Relaxed structures from a DFT study of an O vacancy holding one H in amorphous In-Zn oxide (In:Zn = 2:1)

They can include metastable forms and reference structures, such as a clean host or a free molecule. Learned potentials proposed many of the starting structures, and made any amorphous part.

A periodic cell (HIn48O95Zn24, charge +1), relaxed in r2SCAN:
168
Lattice="13.0218 0 0 0 13.0218 0 0 0 13.0218" pbc="T T T"
O 3.739 4.743 0.197
In 13.016 7.656 0.244
O 2.797 1.109 0.374
O 2.173 7.663 0.393
O 10.897 8.129 0.551
O 2.506 10.972 0.623
Zn 12.9 4.668 0.718
Zn 10.263 6.256 0.728
O 5.342 1.991 0.757
In 7.189 2.9 0.944
Zn 3.214 9.254 0.911
O 0.376 12.898 0.928
O 10.95 4.271 1.046
In 5.712 5.911 1.006
Zn 7.173 8.806 1.026
O 6.311 12.275 0.993
In 3.398 2.938 1.165
O 1.062 3.273 1.266
O 5.15 9.357 1.302
O 7.546 6.958 1.44
In 8.377 11.928 1.386
O 10.215 0.094 1.458
O 11.558 10.492 1.454
O 0.333 6.311 1.863
In 2.349 12.615 1.868
O 8.466 9.939 2.136
In 2.349 6.792 2.369
In 12.097 12.21 2.401
O 8.51 2.797 2.535
In 10.543 8.955 2.456
O 6.245 4.368 2.56
O 4.422 6.625 2.626
O 10.388 6.453 2.697
O 2.651 8.89 2.903
O 3.116 3.843 3.004
Zn 9.519 1.056 3.092
In 10.377 4.144 3.055
In 5.76 12.613 3.081
O 3.761 0.085 3.234
In 4.806 8.76 3.304
O 1.014 11.665 3.338
O 7.881 12.92 3.26
In 8.371 6.819 3.388
O 12.317 8.63 3.657
O 1.048 1.406 3.787
In 1.237 3.494 3.774
In 12.507 6.523 3.806
In 4.658 4.828 3.867
O 5.763 10.629 3.861
O 12.35 4.44 4.022
O 6.774 8.05 3.974
O 10.555 2.37 4.137
In 1.079 9.76 4.09
O 11.197 12.897 4.052
In 7.402 3.409 4.229
O 1.651 6.391 4.28
O 9.514 8.606 4.279
In 7.817 10.001 4.286
O 8.802 4.998 4.369
Zn 12.302 1.438 4.497
Zn 2.32 0.083 4.674
O 5.512 3.403 5.292
O 5.794 12.892 5.312
O 4.294 8.767 5.428
O 4.731 6.113 5.487
O 8.927 11.364 5.456
Zn 7.761 0.021 5.609
Zn 10.875 11.809 5.606
O 8.071 2.039 5.685
O 11.491 6.616 5.724
In 11.187 8.704 5.683
O 1.541 4.064 5.78
In 2.746 7.253 5.842
O 12.277 10.49 5.819
In 4.816 10.909 5.838
Zn 5 1.551 5.937
O 1.288 8.75 5.903
O 2.713 11.472 5.911
In 6.161 7.747 5.984
O 3.099 1.2 6.128
Zn 9.62 5.91 6.098
In 10.159 2.272 6.237
O 12.366 2.36 6.29
In 12.602 4.577 6.442
O 6.797 9.788 6.388
O 7.914 6.697 6.478
O 10.738 0.261 6.85
Zn 2.114 2.645 6.89
O 10.473 4.322 6.882
In 4.895 4.824 7.102
In 1.052 10.432 7.155
O 9.895 9.056 7.309
Zn 12.667 0.865 7.425
Zn 7.375 2.643 7.533
In 8.466 10.635 7.467
Zn 2.869 12.825 7.47
O 3.083 6.195 7.64
O 7.936 12.714 7.668
O 5.829 1.514 7.796
O 0.928 12.492 7.856
O 3.693 3.45 8.003
O 4.822 11.115 7.993
O 6.69 4.441 8.075
O 5.636 7.528 8.066
O 9.184 2.275 8.223
O 0.308 5.134 8.319
In 7.454 6.396 8.505
Zn 5.775 9.432 8.534
O 2.386 9.42 8.63
In 9.777 0.246 8.74
O 1.385 2.323 8.698
In 6.133 12.646 8.804
In 9.784 4.185 8.919
O 12.658 10.329 8.881
O 9.495 6.237 9.015
Zn 4.76 2.262 9.138
In 2.227 4.558 9.075
In 3.579 7.546 9.126
In 10.883 9.258 9.087
O 3.68 0.069 9.218
O 11.798 0.884 9.267
O 7.106 10.6 9.252
O 9.762 11.177 9.25
O 12.155 7.747 9.79
In 13.007 12.253 9.821
In 3.576 10.964 9.913
Zn 2.515 1.367 10.074
In 0.837 9.003 10.11
In 12.824 2.558 10.152
In 12.728 5.788 10.249
O 4.615 9.035 10.198
O 11.333 4.062 10.288
O 3.915 5.391 10.258
O 8.506 3.676 10.549
O 7.326 6.952 10.544
O 1.868 7.183 10.456
H 9.411 0.648 10.636
O 6.536 0.665 10.63
O 1.606 11.072 10.671
O 1.111 4.149 10.844
Zn 9.437 7.101 10.795
Zn 7.945 1.879 10.884
O 4.146 2.318 10.944
O 9.807 9.008 10.947
In 8.308 10.548 10.883
O 0.963 0.881 11.071
Zn 5.99 8.157 11.34
Zn 7.631 5.227 11.411
Zn 4.729 4.09 11.552
O 4.615 11.741 11.603
O 11.888 11.864 11.681
In 3.064 6.356 11.994
In 10.206 3.66 12.147
O 9.431 5.696 12.148
O 13.02 9.375 12.125
In 4.963 0.673 12.184
O 11.722 2.059 12.178
O 12.472 5.933 12.319
O 6.994 9.603 12.253
In 10.427 0.383 12.388
O 4.939 7.117 12.532
In 10.946 10.032 12.479
O 9.249 11.514 12.476
O 6.429 4.39 12.616
In 0.796 11.298 12.577
O 8.763 2.069 12.714
In 0.691 1.703 12.992
Zn 5.51 10.777 12.988

A periodic cell (HIn48O95Zn24, charge +1), relaxed in HSE06:
168
Lattice="13.0218 0 0 0 13.0218 0 0 0 13.0218" pbc="T T T"
O 3.717 4.758 0.192
In 0.019 7.646 0.222
O 2.768 1.115 0.394
O 2.188 7.678 0.403
O 10.937 8.122 0.555
O 2.488 10.982 0.626
O 5.311 2.002 0.683
Zn 12.896 4.676 0.739
Zn 10.283 6.255 0.715
In 7.156 2.884 0.93
Zn 3.222 9.281 0.938
O 0.363 12.882 0.93
O 10.942 4.272 1.042
In 5.712 5.906 1.017
Zn 7.159 8.816 1.038
In 3.363 2.955 1.145
O 6.377 12.244 1.061
O 1.058 3.263 1.229
O 5.154 9.385 1.328
In 8.418 11.896 1.426
O 10.208 0.09 1.45
O 7.523 6.962 1.457
O 11.497 10.492 1.475
O 0.347 6.332 1.862
In 2.341 12.61 1.871
O 8.476 9.915 2.163
In 2.352 6.823 2.374
In 12.098 12.188 2.402
O 8.469 2.795 2.52
In 10.555 8.92 2.463
O 6.218 4.359 2.56
O 4.414 6.618 2.63
O 10.378 6.453 2.688
O 2.672 8.898 2.921
O 3.11 3.814 3.007
In 10.381 4.151 3.049
Zn 9.51 1.073 3.072
In 5.781 12.561 3.101
O 3.779 0.029 3.216
In 4.827 8.752 3.316
O 1.003 11.634 3.316
O 7.903 12.902 3.305
In 8.369 6.814 3.377
O 12.325 8.617 3.663
O 1.055 1.407 3.799
In 1.24 3.482 3.79
In 12.526 6.519 3.808
In 4.643 4.819 3.859
O 5.79 10.6 3.902
O 12.364 4.443 3.978
O 6.785 8.032 4
O 11.216 12.894 4.042
O 10.544 2.381 4.121
In 1.08 9.749 4.085
In 7.399 3.414 4.217
O 8.795 4.998 4.346
O 1.661 6.422 4.279
O 9.524 8.582 4.281
In 7.836 9.971 4.309
Zn 12.297 1.435 4.501
Zn 2.37 0.099 4.673
O 5.511 3.401 5.279
O 5.798 12.874 5.308
O 4.316 8.753 5.433
O 4.722 6.09 5.489
O 8.947 11.322 5.471
Zn 7.779 0.006 5.574
Zn 10.896 11.822 5.612
O 8.076 2.054 5.671
O 11.495 6.608 5.712
In 11.176 8.69 5.688
O 1.517 4.083 5.774
In 2.758 7.266 5.836
O 12.264 10.459 5.838
Zn 5.007 1.536 5.923
O 1.331 8.781 5.899
In 4.827 10.9 5.858
O 2.746 11.483 5.92
In 6.164 7.735 6.001
O 3.103 1.223 6.138
Zn 9.612 5.897 6.1
In 10.159 2.275 6.227
O 12.35 2.382 6.272
O 6.807 9.771 6.422
In 12.592 4.577 6.453
O 7.899 6.671 6.495
O 10.754 0.287 6.841
Zn 2.107 2.672 6.891
O 10.471 4.316 6.892
In 4.876 4.797 7.086
In 1.05 10.433 7.156
O 9.912 9.042 7.329
Zn 12.718 0.947 7.484
Zn 7.372 2.64 7.514
In 8.485 10.624 7.473
Zn 2.848 12.832 7.467
O 3.097 6.239 7.644
O 7.956 12.704 7.65
O 5.824 1.512 7.782
O 0.91 12.464 7.851
O 3.642 3.479 8.032
O 4.848 11.149 8.01
O 6.652 4.435 8.068
O 5.646 7.548 8.077
O 9.181 2.271 8.214
O 0.317 5.176 8.301
In 7.429 6.371 8.51
Zn 5.806 9.46 8.539
O 1.267 2.23 8.622
O 2.392 9.448 8.637
In 9.789 0.238 8.711
In 6.173 12.655 8.782
In 9.774 4.165 8.925
O 12.668 10.313 8.896
O 9.463 6.203 9.015
Zn 4.732 2.234 9.117
In 2.235 4.661 9.075
In 3.592 7.602 9.113
In 10.901 9.254 9.094
O 3.644 0.084 9.223
O 9.778 11.173 9.238
O 11.778 0.86 9.295
O 7.138 10.624 9.27
O 12.174 7.741 9.797
In 12.999 12.239 9.815
In 3.585 10.994 9.922
Zn 2.451 1.39 10.026
In 0.848 9.005 10.114
In 12.802 2.547 10.158
In 12.699 5.77 10.235
O 4.63 9.069 10.194
O 11.323 4.049 10.287
O 3.915 5.424 10.272
O 7.321 6.938 10.54
O 1.92 7.227 10.461
H 9.39 0.614 10.635
O 6.477 0.723 10.581
O 8.507 3.664 10.551
O 1.61 11.084 10.67
O 1.098 4.133 10.763
Zn 9.414 7.095 10.781
Zn 7.951 1.857 10.893
O 4.082 2.345 10.913
O 9.828 9.004 10.948
In 8.338 10.537 10.889
O 0.936 0.894 11.078
Zn 6 8.165 11.34
Zn 7.637 5.214 11.423
Zn 4.7 4.099 11.556
O 4.601 11.77 11.629
O 11.894 11.851 11.687
In 3.106 6.408 12
In 4.887 0.72 12.11
O 9.443 5.688 12.142
O 0.011 9.378 12.134
O 11.695 2.046 12.187
In 10.188 3.645 12.153
O 12.523 5.927 12.303
O 7.005 9.614 12.253
In 10.427 0.36 12.387
In 10.962 10.021 12.492
O 9.264 11.495 12.485
O 6.417 4.397 12.624
O 4.966 7.133 12.557
In 0.804 11.303 12.565
O 8.745 2.077 12.718
In 0.667 1.681 13.001
Zn 5.553 10.82 12.998

A periodic cell (In48O96Zn24), relaxed in r2SCAN:
168
Lattice="13.0218 0 0 0 13.0218 0 0 0 13.0218" pbc="T T T"
O 3.713 4.829 0.233
In 0.032 7.635 0.26
O 2.773 1.101 0.374
O 2.199 7.703 0.422
O 10.931 8.092 0.587
O 2.492 10.975 0.633
O 5.263 2.032 0.742
Zn 12.902 4.644 0.714
Zn 10.315 6.217 0.716
Zn 3.261 9.289 0.936
O 0.374 12.881 0.939
In 7.129 2.894 0.964
O 10.96 4.23 1.046
In 5.732 5.95 1.022
Zn 7.207 8.862 0.993
In 3.317 2.991 1.13
O 6.388 12.279 1.09
O 1.069 3.244 1.196
O 5.184 9.422 1.33
O 7.551 7.009 1.445
O 10.226 0.116 1.479
O 11.642 10.452 1.484
In 8.426 11.909 1.492
O 0.369 6.28 1.865
In 2.348 12.616 1.876
O 8.495 9.912 2.208
In 2.377 6.788 2.374
In 12.09 12.208 2.408
In 10.57 8.948 2.478
O 8.479 2.805 2.55
O 6.251 4.397 2.582
O 10.408 6.401 2.696
O 4.448 6.645 2.651
O 2.675 8.894 2.926
O 3.086 3.895 2.99
Zn 9.516 1.092 3.089
In 10.379 4.144 3.061
In 5.77 12.585 3.124
O 3.763 0.056 3.249
In 4.835 8.763 3.322
In 8.385 6.81 3.377
O 1.029 11.679 3.372
O 7.908 12.931 3.363
O 12.346 8.596 3.668
O 1.051 1.426 3.798
In 12.531 6.494 3.808
In 1.265 3.503 3.861
In 4.654 4.835 3.873
O 5.794 10.606 3.913
O 12.372 4.419 4.022
O 6.785 8.016 4.018
O 10.547 2.381 4.149
In 1.091 9.759 4.101
O 11.22 12.902 4.068
In 7.397 3.421 4.253
O 1.677 6.372 4.283
O 9.543 8.542 4.291
In 7.843 9.945 4.334
O 8.801 5.005 4.388
Zn 12.299 1.45 4.513
Zn 2.304 0.06 4.678
O 5.475 3.386 5.29
O 5.785 12.872 5.326
O 4.727 6.08 5.53
O 4.304 8.748 5.452
O 8.98 11.307 5.462
Zn 7.785 0.002 5.57
Zn 10.914 11.817 5.631
O 8.063 2.051 5.692
O 11.516 6.578 5.731
In 11.22 8.675 5.69
O 1.564 4.103 5.843
O 12.297 10.471 5.804
Zn 4.97 1.52 5.931
In 2.753 7.231 5.861
O 1.296 8.728 5.91
In 4.823 10.893 5.875
O 2.722 11.458 5.929
In 6.154 7.724 6.025
O 3.062 1.204 6.127
Zn 9.613 5.915 6.125
In 10.152 2.28 6.257
O 12.357 2.394 6.285
O 6.813 9.767 6.43
In 12.591 4.59 6.483
O 7.893 6.662 6.522
O 10.759 0.285 6.844
Zn 2.122 2.661 6.938
O 10.458 4.331 6.924
In 4.857 4.733 7.117
In 1.059 10.412 7.164
O 9.9 8.95 7.287
Zn 12.709 0.943 7.486
Zn 7.356 2.615 7.544
In 8.502 10.603 7.462
Zn 2.837 12.825 7.476
O 7.935 12.699 7.603
O 3.109 6.198 7.675
O 5.78 1.529 7.755
O 0.897 12.46 7.851
O 4.837 11.141 8.02
O 3.653 3.415 8.125
O 6.661 4.425 8.097
O 5.654 7.592 8.117
O 9.165 2.267 8.225
O 0.32 5.177 8.335
In 7.42 6.38 8.545
O 1.217 2.23 8.62
O 2.411 9.421 8.631
Zn 5.835 9.49 8.605
In 9.761 0.215 8.726
In 6.167 12.679 8.773
O 12.668 10.266 8.871
In 9.72 4.17 8.95
In 2.238 4.644 9.128
O 9.46 6.229 9.07
In 3.624 7.595 9.126
In 10.879 9.178 9.075
O 9.837 11.086 9.109
O 3.608 0.086 9.231
O 11.751 0.844 9.298
Zn 4.825 2.198 9.272
O 7.13 10.709 9.312
O 12.169 7.714 9.819
In 12.972 12.206 9.81
In 3.581 11.005 9.94
Zn 2.421 1.42 9.993
In 0.852 8.982 10.109
In 12.751 2.524 10.169
O 4.63 9.089 10.237
O 11.286 4.042 10.307
O 3.947 5.443 10.29
In 12.666 5.746 10.265
O 6.194 0.995 10.478
O 1.914 7.193 10.458
O 8.463 3.637 10.578
O 7.291 6.941 10.585
O 9.02 0.186 10.701
O 1.601 11.054 10.677
O 1.065 4.108 10.81
Zn 9.364 7.138 10.846
Zn 7.882 1.796 10.944
O 9.79 9.034 10.938
In 8.438 10.815 10.878
O 3.907 2.425 10.991
O 0.927 0.856 11.06
Zn 7.614 5.197 11.423
Zn 6.046 8.252 11.37
Zn 4.692 4.12 11.581
O 4.612 11.8 11.644
O 11.888 11.807 11.675
In 3.134 6.459 12.008
O 0.022 9.337 12.129
In 4.734 0.772 12.152
O 11.656 2.007 12.173
In 10.14 3.61 12.172
O 9.412 5.683 12.167
O 7.049 9.708 12.236
O 12.468 5.924 12.337
In 10.367 0.3 12.353
In 10.97 9.954 12.497
O 6.384 4.414 12.64
O 4.987 7.21 12.576
In 0.782 11.276 12.583
O 9.341 11.345 12.678
O 8.688 2.088 12.772
In 0.64 1.665 12.967
Zn 5.583 10.86 12.998

A periodic cell (HIn48O95Zn24, charge +1), relaxed in r2SCAN:
168
Lattice="13.0218 0 0 0 13.0218 0 0 0 13.0218" pbc="T T T"
O 3.699 4.78 0.195
In 12.959 7.587 0.241
O 2.706 1.1 0.342
O 2.186 7.67 0.386
O 5.133 2.007 0.649
O 10.85 8.075 0.557
O 2.499 10.971 0.639
Zn 12.796 4.646 0.776
In 7.036 2.689 0.947
Zn 9.796 6.373 0.882
Zn 3.237 9.262 0.913
O 0.353 12.88 0.935
Zn 7.21 8.686 1.022
O 6.355 12.311 1.021
In 3.258 2.992 1.137
O 10.813 4.293 1.095
In 5.841 5.838 1.062
O 0.996 3.236 1.219
O 5.189 9.347 1.254
In 8.38 11.803 1.294
O 11.602 10.461 1.446
O 10.18 0.007 1.505
O 7.755 6.853 1.514
O 0.349 6.28 1.868
In 2.367 12.625 1.862
O 8.532 9.82 2.024
In 2.406 6.719 2.319
In 12.118 12.17 2.428
O 6.176 4.234 2.488
In 10.555 8.925 2.457
O 4.493 6.614 2.617
O 7.805 1.919 2.664
O 10.422 6.512 2.838
O 2.689 8.857 2.877
O 3.032 3.993 2.952
In 10.456 4.25 3.14
In 5.816 12.617 3.097
O 3.788 0.141 3.217
Zn 9.427 0.825 3.192
In 4.835 8.772 3.273
O 1.071 11.696 3.368
O 7.978 12.309 3.383
O 12.396 8.668 3.631
In 8.459 6.836 3.741
O 1.008 1.438 3.818
In 12.577 6.559 3.824
O 5.67 10.643 3.845
In 1.252 3.505 3.857
In 4.669 4.811 3.861
O 6.823 8.116 3.922
O 10.407 2.371 4.038
O 11.183 12.914 4.036
O 12.376 4.469 4.061
O 8.662 4.796 4.099
In 1.186 9.767 4.068
In 7.317 3.231 4.194
In 7.862 10.179 4.189
O 1.692 6.419 4.252
O 9.582 8.733 4.325
Zn 12.223 1.497 4.461
Zn 2.336 0.104 4.656
O 5.466 3.386 5.298
O 5.83 12.91 5.319
O 4.281 8.769 5.411
O 4.756 6.105 5.477
In 11.377 8.799 5.609
O 9.052 11.329 5.626
Zn 10.944 11.859 5.634
O 8.059 1.972 5.745
O 1.556 4.142 5.818
O 11.66 6.688 5.811
In 2.77 7.256 5.821
O 12.387 10.599 5.791
Zn 7.763 12.959 5.782
Zn 4.974 1.54 5.943
In 6.163 7.802 5.924
O 1.305 8.769 5.9
In 4.866 10.907 5.873
O 2.783 11.496 5.976
O 3.063 1.243 6.115
In 10.118 2.399 6.2
O 12.299 2.462 6.227
O 6.806 9.844 6.237
O 7.999 6.8 6.361
In 12.588 4.643 6.464
O 10.783 0.387 6.771
Zn 9.906 6.485 6.815
Zn 2.133 2.719 6.906
O 10.43 4.431 6.919
In 4.893 4.868 7.142
In 1.087 10.449 7.165
O 10.101 8.793 7.26
In 8.525 10.353 7.418
Zn 12.697 1.005 7.46
Zn 7.336 2.712 7.521
Zn 2.788 12.884 7.461
O 3.075 6.217 7.64
O 5.792 1.572 7.786
O 7.853 12.519 7.766
O 0.863 12.49 7.859
O 6.74 4.543 8.046
O 5.562 7.497 7.976
O 3.658 3.481 8.069
O 5.02 11.062 8.12
O 9.124 2.226 8.266
O 0.324 5.171 8.325
In 9.742 0.159 8.54
O 1.158 2.16 8.527
In 7.435 6.6 8.473
Zn 5.896 9.409 8.622
O 2.43 9.455 8.643
In 9.711 4.177 8.904
O 9.511 6.292 8.888
O 12.675 10.284 8.884
In 6.073 12.772 8.878
O 7.739 9.194 9.006
In 2.255 4.69 9.111
In 3.613 7.607 9.087
In 10.909 9.2 9.102
O 9.779 11.142 9.149
O 3.643 0.05 9.194
Zn 4.79 2.321 9.232
O 11.612 0.814 9.354
O 12.188 7.703 9.814
In 12.953 12.221 9.821
Zn 2.394 1.401 9.922
In 3.583 10.957 9.923
In 12.73 2.527 10.116
In 0.855 8.982 10.134
O 4.681 9.034 10.23
H 6.975 11.682 10.235
O 11.276 4.057 10.268
O 3.969 5.42 10.278
In 12.703 5.735 10.252
O 1.95 7.197 10.437
O 6.203 1.142 10.542
O 8.516 3.751 10.57
O 7.335 6.883 10.556
O 1.084 4.045 10.741
In 8.253 10.456 10.709
O 1.595 11.055 10.694
Zn 9.397 7.125 10.778
O 3.839 2.395 10.924
O 0.889 0.876 11.002
Zn 7.689 2.123 10.967
O 9.856 9.005 10.957
Zn 6.06 8.144 11.363
Zn 7.581 5.236 11.462
Zn 4.661 4.064 11.594
O 4.601 11.77 11.616
O 11.891 11.847 11.708
In 3.174 6.446 12.004
In 4.631 0.737 12.115
O 9.42 5.734 12.142
O 12.999 9.325 12.139
O 11.66 2.059 12.186
In 10.183 3.705 12.163
O 12.558 5.845 12.302
O 7.05 9.586 12.269
O 9.251 11.561 12.348
In 10.465 0.353 12.497
In 10.91 10.014 12.491
O 8.77 1.967 12.609
O 6.437 4.255 12.609
O 5.098 7.045 12.579
In 0.772 11.24 12.608
In 0.642 1.668 12.941
Zn 5.591 10.817 12.976

A periodic cell (HIn48O95Zn24, charge +1), relaxed in HSE06:
168
Lattice="13.0218 0 0 0 13.0218 0 0 0 13.0218" pbc="T T T"
O 3.688 4.791 0.203
In 12.993 7.603 0.229
O 2.695 1.098 0.356
O 2.2 7.684 0.393
O 5.117 2.021 0.605
O 10.892 8.088 0.558
O 2.48 10.977 0.636
Zn 12.817 4.666 0.767
Zn 9.918 6.346 0.831
Zn 3.246 9.285 0.932
O 0.344 12.871 0.933
In 7.001 2.705 0.955
Zn 7.196 8.711 1.014
In 3.233 2.997 1.125
O 10.825 4.295 1.079
In 5.813 5.842 1.054
O 6.393 12.287 1.069
O 1.004 3.238 1.16
O 5.19 9.366 1.28
In 8.406 11.794 1.337
O 10.176 0.009 1.511
O 7.713 6.864 1.482
O 11.554 10.471 1.461
O 0.36 6.312 1.869
In 2.358 12.616 1.859
O 8.528 9.817 2.052
In 2.398 6.774 2.331
In 12.122 12.16 2.428
O 6.167 4.256 2.484
In 10.565 8.912 2.455
O 7.833 1.982 2.644
O 4.471 6.607 2.618
O 10.426 6.506 2.797
O 2.703 8.874 2.897
O 3.046 3.907 2.981
In 10.469 4.254 3.129
In 5.816 12.556 3.115
O 3.793 0.075 3.203
Zn 9.432 0.856 3.179
In 4.853 8.755 3.288
O 1.057 11.673 3.353
O 7.982 12.327 3.42
In 8.434 6.823 3.59
O 12.393 8.654 3.641
O 1.013 1.447 3.826
In 4.658 4.8 3.849
In 12.593 6.555 3.832
In 1.262 3.5 3.894
O 6.828 8.078 3.949
O 5.706 10.605 3.875
O 10.414 2.391 4.037
O 12.391 4.474 4.026
O 11.2 12.916 4.025
O 8.665 4.818 4.059
In 1.173 9.761 4.071
In 7.329 3.253 4.187
In 7.875 10.149 4.211
O 1.705 6.429 4.255
O 9.576 8.693 4.302
Zn 12.225 1.5 4.465
Zn 2.368 0.108 4.652
O 5.478 3.378 5.271
O 5.821 12.886 5.314
O 4.312 8.746 5.416
O 4.744 6.08 5.474
In 11.336 8.777 5.605
O 9.065 11.28 5.632
Zn 10.949 11.854 5.618
O 8.07 1.983 5.725
Zn 7.766 12.942 5.748
O 1.527 4.147 5.837
O 11.646 6.677 5.801
In 2.786 7.264 5.818
O 12.366 10.556 5.805
Zn 4.975 1.528 5.926
In 6.183 7.779 5.948
O 1.349 8.79 5.893
In 4.88 10.885 5.891
O 2.811 11.49 5.984
O 3.06 1.251 6.118
In 10.119 2.403 6.195
O 12.287 2.472 6.226
O 6.813 9.821 6.261
In 12.576 4.645 6.485
O 7.956 6.76 6.46
O 10.781 0.392 6.75
Zn 9.873 6.471 6.83
Zn 2.118 2.718 6.92
O 10.433 4.418 6.936
In 4.859 4.847 7.122
In 1.082 10.444 7.165
O 10.101 8.786 7.279
In 8.528 10.352 7.436
Zn 12.684 1.006 7.465
Zn 7.331 2.688 7.504
Zn 2.781 12.877 7.455
O 3.079 6.244 7.642
O 7.869 12.524 7.746
O 5.782 1.555 7.771
O 0.851 12.471 7.847
O 5.559 7.507 7.998
O 3.626 3.498 8.078
O 6.666 4.495 8.063
O 5.04 11.084 8.134
O 9.128 2.221 8.255
O 0.324 5.199 8.326
In 9.754 0.155 8.512
O 1.123 2.143 8.522
In 7.383 6.506 8.499
Zn 5.907 9.411 8.631
O 2.425 9.478 8.644
In 9.72 4.152 8.917
O 9.479 6.248 8.901
O 12.679 10.281 8.895
In 6.103 12.777 8.867
In 2.251 4.732 9.12
In 3.607 7.645 9.075
In 10.919 9.21 9.106
O 7.741 9.271 9.051
O 9.799 11.158 9.143
O 3.618 0.048 9.196
Zn 4.781 2.32 9.213
O 11.612 0.806 9.346
O 12.2 7.708 9.815
In 12.95 12.22 9.812
Zn 2.372 1.402 9.911
In 3.589 10.976 9.926
In 12.727 2.519 10.118
In 0.858 8.991 10.134
In 12.678 5.731 10.247
O 4.671 9.056 10.226
O 11.277 4.04 10.278
O 3.945 5.423 10.297
H 7.047 11.78 10.27
O 1.988 7.246 10.448
O 6.18 1.166 10.513
O 8.516 3.735 10.57
O 7.323 6.87 10.555
O 1.063 4.053 10.708
In 8.274 10.486 10.725
O 1.597 11.068 10.684
Zn 9.374 7.137 10.753
O 3.818 2.399 10.907
O 0.872 0.881 11.007
Zn 7.678 2.112 10.99
O 9.873 9.018 10.957
Zn 6.056 8.155 11.353
Zn 7.605 5.229 11.483
Zn 4.636 4.065 11.604
O 4.593 11.794 11.627
O 11.896 11.847 11.708
In 3.186 6.467 12.008
In 4.598 0.761 12.079
O 9.445 5.724 12.12
O 13.013 9.342 12.145
O 11.642 2.036 12.19
In 10.171 3.675 12.162
O 12.589 5.873 12.293
O 7.048 9.602 12.257
O 9.269 11.553 12.378
In 10.465 0.338 12.513
In 10.928 10.016 12.492
O 8.763 1.966 12.614
O 6.431 4.266 12.616
O 5.095 7.062 12.584
In 0.781 11.257 12.585
In 0.63 1.651 12.942
Zn 5.613 10.845 12.977
